Relaxed structures from a DFT study of Mn at the Σ3 (112)[1-10] symmetric tilt grain boundary in fcc Rh

They can include metastable forms and reference structures, such as a clean host or a free molecule. Learned potentials proposed many of the starting structures, and made any amorphous part.

A slab (1 Mn and 127 Rh atoms, net moment 2.8 μB), relaxed in r2SCAN with the first 24 atoms held:
128
Lattice="5.3749 6.5829 0 -5.3749 6.5829 0 0 0 36.99" pbc="T T F"
Rh -4.706 7.118 16.522
Rh -2.018 7.118 16.522
Rh 0.669 7.118 16.522
Rh 3.356 7.118 16.522
Rh -0.675 2.756 17.149
Rh 2.013 2.756 17.149
Rh -0.675 9.339 17.149
Rh 2.013 9.339 17.149
Rh -2.019 4.884 17.958
Rh 0.669 4.884 17.958
Rh 3.357 4.884 17.958
Rh 0.669 11.467 17.958
Rh 0.669 1.593 19.028
Rh -2.018 8.175 19.028
Rh 0.669 8.175 19.028
Rh 3.356 8.175 19.028
Rh -3.362 6.047 19.837
Rh -0.675 6.047 19.837
Rh 2.013 6.048 19.837
Rh 4.7 6.047 19.837
Rh -2.019 3.826 20.464
Rh 0.669 3.826 20.464
Rh -2.018 10.409 20.464
Rh 0.669 10.409 20.464
Rh -3.363 5.001 6.496
Rh -0.676 5.001 6.496
Rh 2.012 5.001 6.496
Rh -0.676 11.584 6.496
Rh -4.708 7.143 7.215
Rh -2.021 7.143 7.215
Rh 0.667 7.143 7.215
Rh 3.354 7.143 7.215
Rh -0.676 2.734 7.86
Rh 2.011 2.734 7.86
Rh -0.676 9.317 7.86
Rh 2.012 9.317 7.86
Rh -2.019 4.939 8.713
Rh 0.668 4.938 8.713
Rh 3.355 4.938 8.713
Rh 0.668 11.521 8.713
Rh -3.364 7.161 9.509
Rh -0.676 7.161 9.509
Rh 2.011 7.161 9.509
Rh 4.699 7.161 9.509
Rh -2.019 2.76 10.22
Rh 0.669 2.76 10.22
Rh -2.019 9.343 10.22
Rh 0.669 9.343 10.22
Rh -3.362 4.941 11.011
Rh -0.675 4.941 11.011
Rh 2.013 4.941 11.011
Rh -0.675 11.524 11.011
Rh -4.706 7.133 11.807
Rh -2.019 7.133 11.807
Rh 0.669 7.133 11.807
Rh 3.356 7.133 11.808
Rh -0.675 2.756 12.543
Rh 2.013 2.756 12.543
Rh -0.675 9.339 12.543
Rh 2.013 9.339 12.543
Rh -2.019 4.952 13.348
Rh 0.669 4.952 13.348
Rh 3.356 4.952 13.348
Rh 0.668 11.535 13.348
Rh -3.362 7.139 14.148
Rh -0.675 7.14 14.148
Rh 2.012 7.139 14.148
Rh 4.7 7.139 14.148
Rh -2.019 2.741 14.848
Rh 0.669 2.741 14.849
Rh -2.019 9.324 14.848
Rh 0.669 9.324 14.849
Rh -3.362 4.951 15.678
Rh -0.675 4.951 15.678
Rh 2.013 4.951 15.678
Rh -0.675 11.534 15.678
Rh -0.673 1.658 21.31
Rh -3.362 8.242 21.305
Rh -0.675 8.242 21.305
Rh 2.011 8.241 21.311
Rh -4.705 6.031 22.137
Rh -2.019 6.035 22.138
Rh 0.668 6.031 22.137
Rh 3.356 6.033 22.14
Rh -0.676 3.849 22.835
Rh 2.013 3.847 22.839
Rh -0.675 10.43 22.839
Rh 2.014 10.432 22.835
Rh 0.667 1.661 23.632
Rh -2.019 8.243 23.639
Rh 0.67 8.244 23.632
Rh 3.356 8.246 23.637
Rh -3.359 6.049 24.445
Rh -0.678 6.049 24.445
Rh 2.011 6.046 24.446
Rh 4.702 6.047 24.446
Rh -2.018 3.833 25.174
Rh 0.669 3.844 25.179
Rh -2.018 10.415 25.186
Rh 0.669 10.426 25.18
Rh -0.676 1.648 25.973
Rh -3.367 8.232 25.974
Rh -0.67 8.231 25.975
Rh 2.014 8.232 25.973
Rh 3.356 6.047 26.769
Rh -4.693 6.063 26.762
Rh -2.019 6.054 26.782
Rh 0.656 6.063 26.762
Rh -0.676 3.87 27.473
Rh 2.014 3.864 27.483
Rh -0.678 10.447 27.483
Rh 2.013 10.453 27.474
Rh 0.671 1.65 28.275
Mn -2.019 8.24 28.268
Rh 0.666 8.234 28.276
Rh 3.356 8.228 28.276
Rh -3.37 6.026 29.13
Rh -0.67 6.025 29.129
Rh 2.009 6.022 29.124
Rh 4.701 6.022 29.124
Rh 0.676 3.84 29.771
Rh -2.02 3.852 29.762
Rh -2.02 10.419 29.769
Rh 0.658 10.424 29.772
Rh -0.678 1.701 30.491
Rh -3.359 8.273 30.47
Rh -0.679 8.273 30.47
Rh 2.015 8.285 30.491

A slab (1 Mn and 127 Rh atoms, net moment 2 μB), relaxed in r2SCAN with the first 24 atoms held:
128
Lattice="5.3749 6.5829 0 -5.3749 6.5829 0 0 0 36.99" pbc="T T F"
Rh -4.706 7.118 16.522
Rh -2.018 7.118 16.522
Rh 0.669 7.118 16.522
Rh 3.356 7.118 16.522
Rh -0.675 2.756 17.149
Rh 2.013 2.756 17.149
Rh -0.675 9.339 17.149
Rh 2.013 9.339 17.149
Rh -2.019 4.884 17.958
Rh 0.669 4.884 17.958
Rh 3.357 4.884 17.958
Rh 0.669 11.467 17.958
Rh 0.669 1.593 19.028
Rh -2.018 8.175 19.028
Rh 0.669 8.175 19.028
Rh 3.356 8.175 19.028
Rh -3.362 6.047 19.837
Rh -0.675 6.047 19.837
Rh 2.013 6.048 19.837
Rh 4.7 6.047 19.837
Rh -2.019 3.826 20.464
Rh 0.669 3.826 20.464
Rh -2.018 10.409 20.464
Rh 0.669 10.409 20.464
Rh -3.363 5.002 6.496
Rh -0.675 5.002 6.496
Rh 2.012 5.002 6.496
Rh -0.675 11.585 6.496
Rh -4.708 7.143 7.215
Rh -2.021 7.143 7.215
Rh 0.667 7.143 7.215
Rh 3.354 7.143 7.215
Rh -0.676 2.734 7.859
Rh 2.012 2.734 7.859
Rh -0.676 9.317 7.859
Rh 2.012 9.317 7.859
Rh -2.019 4.939 8.713
Rh 0.668 4.939 8.713
Rh 3.355 4.939 8.713
Rh 0.668 11.521 8.713
Rh -3.364 7.162 9.508
Rh -0.676 7.162 9.508
Rh 2.011 7.162 9.508
Rh 4.699 7.162 9.508
Rh -2.019 2.76 10.219
Rh 0.669 2.76 10.219
Rh -2.019 9.343 10.219
Rh 0.669 9.343 10.219
Rh -3.362 4.941 11.011
Rh -0.675 4.941 11.011
Rh 2.013 4.941 11.011
Rh -0.675 11.524 11.011
Rh -4.706 7.133 11.807
Rh -2.019 7.133 11.807
Rh 0.669 7.133 11.807
Rh 3.356 7.134 11.807
Rh -0.675 2.757 12.542
Rh 2.013 2.757 12.542
Rh -0.675 9.339 12.542
Rh 2.013 9.339 12.542
Rh -2.019 4.952 13.348
Rh 0.669 4.952 13.348
Rh 3.356 4.952 13.348
Rh 0.669 11.535 13.348
Rh -3.362 7.14 14.148
Rh -0.675 7.139 14.148
Rh 2.012 7.14 14.148
Rh 4.7 7.139 14.148
Rh -2.018 2.741 14.848
Rh 0.669 2.741 14.849
Rh -2.019 9.324 14.848
Rh 0.669 9.324 14.848
Rh -3.362 4.951 15.678
Rh -0.675 4.951 15.679
Rh 2.013 4.951 15.678
Rh -0.675 11.533 15.678
Rh -0.675 1.659 21.31
Rh -3.363 8.24 21.307
Rh -0.675 8.244 21.31
Rh 2.013 8.24 21.307
Rh -4.706 6.032 22.14
Rh -2.019 6.034 22.136
Rh 0.67 6.034 22.135
Rh 3.357 6.032 22.14
Rh 2.007 3.847 22.827
Rh -0.675 3.851 22.839
Rh -0.675 10.431 22.843
Rh 2.018 10.43 22.826
Rh 0.669 1.66 23.641
Rh -2.017 8.244 23.637
Rh 0.666 8.244 23.637
Rh 3.355 8.242 23.641
Rh -3.362 6.048 24.448
Rh -0.674 6.039 24.44
Rh 2.014 6.049 24.448
Rh 4.7 6.037 24.454
Rh -2.019 3.843 25.18
Rh 0.67 3.843 25.18
Rh -2.022 10.423 25.177
Rh 0.673 10.423 25.177
Rh -0.675 1.647 25.976
Rh -3.353 8.247 25.972
Rh -0.675 8.235 25.972
Rh 2.003 8.247 25.972
Rh -4.71 6.046 26.774
Rh 3.36 6.046 26.774
Rh -2.019 6.054 26.765
Rh 0.67 6.054 26.764
Rh -0.676 3.869 27.48
Rh 2.011 3.875 27.485
Mn -0.676 10.439 27.493
Rh 2.012 10.459 27.485
Rh 0.669 1.647 28.273
Rh -2.019 8.238 28.268
Rh 0.667 8.239 28.269
Rh 3.355 8.23 28.273
Rh -3.371 6.021 29.122
Rh -0.675 6.022 29.117
Rh 2.021 6.021 29.122
Rh 4.699 6.023 29.138
Rh -2.019 3.85 29.775
Rh 0.665 3.85 29.775
Rh -2.012 10.436 29.757
Rh 0.66 10.436 29.758
Rh -0.675 1.725 30.489
Rh -3.358 8.286 30.489
Rh -0.675 8.29 30.482
Rh 2.008 8.286 30.489

A slab (1 Mn and 127 Rh atoms, net moment 0.3 μB), relaxed in r2SCAN with the first 24 atoms held:
128
Lattice="5.3749 6.5829 0 -5.3749 6.5829 0 0 0 36.99" pbc="T T F"
Rh -4.706 7.118 16.522
Rh -2.018 7.118 16.522
Rh 0.669 7.118 16.522
Rh 3.356 7.118 16.522
Rh -0.675 2.756 17.149
Rh 2.013 2.756 17.149
Rh -0.675 9.339 17.149
Rh 2.013 9.339 17.149
Rh -2.019 4.884 17.958
Rh 0.669 4.884 17.958
Rh 3.357 4.884 17.958
Rh 0.669 11.467 17.958
Rh 0.669 1.593 19.028
Rh -2.018 8.175 19.028
Rh 0.669 8.175 19.028
Rh 3.356 8.175 19.028
Rh -3.362 6.047 19.837
Rh -0.675 6.047 19.837
Rh 2.013 6.048 19.837
Rh 4.7 6.047 19.837
Rh -2.019 3.826 20.464
Rh 0.669 3.826 20.464
Rh -2.018 10.409 20.464
Rh 0.669 10.409 20.464
Rh -3.363 5.002 6.496
Rh -0.675 5.002 6.496
Rh 2.012 5.002 6.496
Rh -0.675 11.585 6.496
Rh -4.708 7.143 7.215
Rh -2.021 7.143 7.215
Rh 0.667 7.143 7.215
Rh 3.354 7.143 7.215
Rh -0.676 2.734 7.86
Rh 2.012 2.734 7.86
Rh -0.676 9.317 7.86
Rh 2.012 9.317 7.86
Rh -2.019 4.939 8.713
Rh 0.668 4.939 8.713
Rh 3.355 4.939 8.713
Rh 0.668 11.522 8.713
Rh -3.364 7.162 9.509
Rh -0.676 7.162 9.509
Rh 2.011 7.162 9.509
Rh 4.699 7.162 9.509
Rh -2.019 2.76 10.22
Rh 0.669 2.76 10.22
Rh -2.019 9.343 10.22
Rh 0.669 9.343 10.22
Rh -3.362 4.941 11.011
Rh -0.675 4.941 11.011
Rh 2.013 4.941 11.011
Rh -0.675 11.524 11.011
Rh -4.706 7.134 11.808
Rh -2.019 7.134 11.807
Rh 0.669 7.133 11.807
Rh 3.356 7.133 11.807
Rh -0.675 2.757 12.543
Rh 2.013 2.757 12.543
Rh -0.675 9.339 12.542
Rh 2.013 9.339 12.543
Rh -2.019 4.952 13.348
Rh 0.669 4.952 13.348
Rh 3.356 4.952 13.348
Rh 0.669 11.535 13.348
Rh -3.362 7.14 14.148
Rh -0.675 7.14 14.148
Rh 2.012 7.139 14.148
Rh 4.7 7.139 14.149
Rh -2.019 2.742 14.849
Rh 0.669 2.741 14.849
Rh -2.018 9.324 14.848
Rh 0.669 9.324 14.848
Rh -3.362 4.951 15.678
Rh -0.675 4.951 15.678
Rh 2.013 4.95 15.678
Rh -0.675 11.533 15.678
Rh -0.675 1.659 21.313
Rh -3.363 8.24 21.308
Rh -0.675 8.24 21.307
Rh 2.013 8.24 21.308
Rh -4.706 6.032 22.137
Rh -2.018 6.031 22.137
Rh 0.668 6.031 22.136
Rh 3.356 6.031 22.137
Rh -0.675 3.846 22.838
Rh 2.013 3.846 22.836
Rh -0.675 10.427 22.836
Rh 2.012 10.429 22.837
Rh 0.671 1.657 23.644
Rh -2.016 8.241 23.638
Rh 0.666 8.241 23.638
Rh 3.353 8.24 23.643
Rh -3.362 6.041 24.442
Rh -0.675 6.047 24.447
Rh 2.012 6.041 24.442
Rh 4.7 6.043 24.444
Rh -2.021 3.841 25.174
Rh 0.671 3.841 25.174
Rh -2.017 10.42 25.181
Rh 0.667 10.42 25.181
Rh -0.675 1.647 25.976
Rh -3.369 8.229 25.959
Rh -0.675 8.233 25.978
Rh 2.018 8.229 25.959
Rh -4.704 6.047 26.767
Rh -2.016 6.05 26.768
Rh 0.665 6.05 26.768
Rh 3.353 6.047 26.767
Rh -0.676 3.854 27.469
Rh 2.014 3.864 27.481
Rh -0.676 10.44 27.495
Rh 2.008 10.447 27.481
Rh 0.675 1.651 28.265
Rh -2.011 8.223 28.295
Rh 0.66 8.223 28.294
Rh 3.347 8.234 28.266
Rh -3.354 6.044 29.117
Rh -0.676 6.02 29.111
Rh 2.002 6.043 29.118
Rh 4.698 6.024 29.128
Rh -2.03 3.852 29.772
Rh 0.676 3.852 29.772
Rh -2.018 10.44 29.773
Rh 0.666 10.441 29.773
Rh -0.676 1.717 30.492
Rh -3.404 8.291 30.503
Rh 2.052 8.291 30.503
Mn -0.676 8.236 30.578

A slab (1 Mn and 128 Rh atoms, net moment 1.2 μB), relaxed in r2SCAN with the first 24 atoms held:
129
Lattice="5.3749 6.5829 0 -5.3749 6.5829 0 0 0 36.99" pbc="T T F"
Rh -4.706 7.118 16.522
Rh -2.018 7.118 16.522
Rh 0.669 7.118 16.522
Rh 3.356 7.118 16.522
Rh -0.675 2.756 17.149
Rh 2.013 2.756 17.149
Rh -0.675 9.339 17.149
Rh 2.013 9.339 17.149
Rh -2.019 4.884 17.958
Rh 0.669 4.884 17.958
Rh 3.357 4.884 17.958
Rh 0.669 11.467 17.958
Rh 0.669 1.593 19.028
Rh -2.018 8.175 19.028
Rh 0.669 8.175 19.028
Rh 3.356 8.175 19.028
Rh -3.362 6.047 19.837
Rh -0.675 6.047 19.837
Rh 2.013 6.048 19.837
Rh 4.7 6.047 19.837
Rh -2.019 3.826 20.464
Rh 0.669 3.826 20.464
Rh -2.018 10.409 20.464
Rh 0.669 10.409 20.464
Mn -2.019 9.39 5.723
Rh -3.368 4.994 6.485
Rh -0.672 4.994 6.485
Rh 2.014 4.987 6.474
Rh -0.679 11.57 6.474
Rh -4.705 7.148 7.193
Rh -2.021 7.136 7.153
Rh 0.663 7.148 7.193
Rh 3.354 7.138 7.198
Rh -0.684 2.738 7.865
Rh 1.981 2.744 7.88
Rh -0.646 9.327 7.881
Rh 2.019 9.32 7.864
Rh -2.02 4.931 8.719
Rh 0.66 4.942 8.71
Rh 3.355 4.936 8.706
Rh 0.675 11.525 8.71
Rh -3.361 7.16 9.493
Rh -0.679 7.16 9.493
Rh 2.007 7.156 9.493
Rh 4.702 7.156 9.493
Rh -2.019 2.747 10.227
Rh 0.662 2.757 10.233
Rh -2.019 9.338 10.23
Rh 0.675 9.34 10.234
Rh -3.361 4.938 11.018
Rh -0.677 4.938 11.018
Rh 2.013 4.939 11.007
Rh -0.675 11.522 11.007
Rh -4.707 7.132 11.805
Rh -2.019 7.135 11.8
Rh 0.669 7.132 11.805
Rh 3.356 7.132 11.803
Rh 2.01 2.756 12.546
Rh -0.672 9.339 12.546
Rh -0.68 2.754 12.553
Rh 2.017 9.336 12.554
Rh -2.019 4.953 13.344
Rh 0.668 4.951 13.347
Rh 3.356 4.951 13.346
Rh 0.669 11.534 13.347
Rh -3.362 7.138 14.146
Rh -0.675 7.138 14.146
Rh 2.011 7.137 14.145
Rh 4.701 7.138 14.144
Rh -2.019 2.739 14.853
Rh 0.671 2.74 14.851
Rh -2.019 9.322 14.851
Rh 0.667 9.323 14.851
Rh -3.361 4.951 15.678
Rh -0.675 4.951 15.678
Rh 2.013 4.951 15.677
Rh -0.675 11.534 15.677
Rh -0.675 1.659 21.308
Rh -3.362 8.242 21.307
Rh -0.675 8.242 21.308
Rh 2.013 8.242 21.308
Rh -4.706 6.032 22.137
Rh -2.019 6.032 22.137
Rh 0.669 6.032 22.138
Rh 3.356 6.032 22.137
Rh -0.675 3.847 22.837
Rh 2.013 3.848 22.837
Rh -0.675 10.431 22.838
Rh 2.012 10.43 22.838
Rh 0.669 1.66 23.638
Rh -2.019 8.243 23.638
Rh 0.668 8.243 23.638
Rh 3.356 8.243 23.638
Rh -3.362 6.047 24.444
Rh -0.675 6.047 24.444
Rh 2.013 6.047 24.444
Rh 4.7 6.047 24.444
Rh -2.019 3.841 25.179
Rh 0.668 3.841 25.178
Rh -2.019 10.424 25.179
Rh 0.669 10.424 25.179
Rh -0.675 1.649 25.975
Rh -3.362 8.232 25.975
Rh -0.675 8.232 25.975
Rh 2.013 8.232 25.975
Rh -4.706 6.051 26.767
Rh -2.019 6.051 26.767
Rh 0.668 6.051 26.767
Rh 3.356 6.051 26.766
Rh -0.676 3.869 27.477
Rh 2.011 3.869 27.477
Rh -0.676 10.452 27.478
Rh 2.011 10.452 27.478
Rh 0.668 1.646 28.273
Rh -2.019 8.229 28.273
Rh 0.668 8.229 28.273
Rh 3.355 8.229 28.273
Rh -3.363 6.025 29.127
Rh -0.676 6.025 29.126
Rh 2.011 6.025 29.127
Rh 4.699 6.025 29.127
Rh -2.021 3.851 29.771
Rh 0.667 3.851 29.771
Rh -2.021 10.434 29.771
Rh 0.667 10.434 29.771
Rh -0.676 1.709 30.49
Rh -3.363 8.292 30.49
Rh -0.676 8.292 30.49
Rh 2.012 8.292 30.49

A slab (1 Mn and 127 Rh atoms, net moment 0.6 μB), relaxed in r2SCAN with the first 24 atoms held:
128
Lattice="5.3749 6.5829 0 -5.3749 6.5829 0 0 0 36.99" pbc="T T F"
Rh -4.706 7.118 16.522
Rh -2.018 7.118 16.522
Rh 0.669 7.118 16.522
Rh 3.356 7.118 16.522
Rh -0.675 2.756 17.149
Rh 2.013 2.756 17.149
Rh -0.675 9.339 17.149
Rh 2.013 9.339 17.149
Rh -2.019 4.884 17.958
Rh 0.669 4.884 17.958
Rh 3.357 4.884 17.958
Rh 0.669 11.467 17.958
Rh 0.669 1.593 19.028
Rh -2.018 8.175 19.028
Rh 0.669 8.175 19.028
Rh 3.356 8.175 19.028
Rh -3.362 6.047 19.837
Rh -0.675 6.047 19.837
Rh 2.013 6.048 19.837
Rh 4.7 6.047 19.837
Rh -2.019 3.826 20.464
Rh 0.669 3.826 20.464
Rh -2.018 10.409 20.464
Rh 0.669 10.409 20.464
Rh -3.363 5.001 6.496
Rh -0.675 5.001 6.496
Rh 2.012 5.001 6.496
Rh -0.675 11.584 6.496
Rh -4.708 7.143 7.215
Rh -2.021 7.143 7.215
Rh 0.667 7.143 7.215
Rh 3.354 7.143 7.215
Rh -0.676 2.734 7.859
Rh 2.011 2.734 7.86
Rh -0.676 9.317 7.86
Rh 2.011 9.317 7.859
Rh -2.019 4.938 8.713
Rh 0.668 4.938 8.713
Rh 3.355 4.938 8.713
Rh 0.668 11.521 8.713
Rh -3.364 7.161 9.508
Rh -0.676 7.161 9.508
Rh 2.011 7.161 9.508
Rh 4.699 7.162 9.508
Rh -2.019 2.76 10.22
Rh 0.669 2.76 10.22
Rh -2.019 9.343 10.22
Rh 0.669 9.343 10.22
Rh -3.362 4.941 11.011
Rh -0.675 4.941 11.011
Rh 2.013 4.941 11.011
Rh -0.675 11.524 11.011
Rh -4.706 7.133 11.807
Rh -2.019 7.133 11.807
Rh 0.669 7.133 11.807
Rh 3.356 7.133 11.807
Rh -0.675 2.756 12.543
Rh 2.013 2.756 12.543
Rh -0.675 9.339 12.543
Rh 2.013 9.339 12.542
Rh -2.019 4.952 13.348
Rh 0.669 4.952 13.348
Rh 3.356 4.952 13.348
Rh 0.669 11.535 13.348
Rh -3.362 7.139 14.148
Rh -0.675 7.139 14.148
Rh 2.013 7.139 14.148
Rh 4.7 7.139 14.148
Rh -2.019 2.741 14.849
Rh 0.669 2.741 14.848
Rh -2.019 9.324 14.848
Rh 0.669 9.324 14.848
Rh -3.362 4.95 15.678
Rh -0.675 4.95 15.678
Rh 2.013 4.95 15.678
Rh -0.675 11.533 15.678
Rh -0.675 1.659 21.309
Rh -3.362 8.241 21.308
Rh -0.676 8.241 21.308
Rh 2.013 8.242 21.309
Rh -4.706 6.031 22.133
Rh -2.018 6.032 22.135
Rh 0.67 6.031 22.133
Rh 3.356 6.03 22.135
Rh -0.673 3.847 22.843
Rh 2.014 3.845 22.836
Rh -0.677 10.428 22.836
Rh 2.011 10.43 22.843
Rh 0.668 1.656 23.637
Rh -2.019 8.244 23.643
Rh 0.669 8.239 23.637
Rh 3.356 8.241 23.642
Rh -3.362 6.049 24.439
Rh -0.674 6.049 24.439
Rh 2.013 6.044 24.442
Rh 4.7 6.044 24.442
Rh -2.019 3.846 25.184
Rh 0.664 3.842 25.163
Rh -2.019 10.426 25.188
Rh 0.673 10.425 25.163
Rh -0.672 1.65 25.974
Rh -3.359 8.234 25.974
Rh -0.678 8.234 25.974
Rh 2.01 8.233 25.974
Rh -4.705 6.046 26.761
Rh -2.019 6.037 26.76
Rh 0.667 6.046 26.762
Rh 3.356 6.042 26.77
Rh -0.671 3.867 27.477
Rh 2.022 3.861 27.505
Rh -0.686 10.444 27.505
Rh 2.006 10.45 27.477
Rh 0.679 1.651 28.276
Rh -2.02 8.242 28.275
Rh 0.657 8.234 28.276
Rh 3.355 8.234 28.274
Rh -3.366 6.023 29.117
Rh -0.672 6.023 29.117
Rh 2.011 6.039 29.095
Rh 4.7 6.04 29.095
Rh -2.02 3.85 29.782
Rh 0.651 3.836 29.775
Rh 0.683 10.419 29.775
Mn -2.021 10.479 29.919
Rh -0.677 1.7 30.503
Rh -3.348 8.298 30.498
Rh -0.691 8.299 30.497
Rh 2.013 8.283 30.503
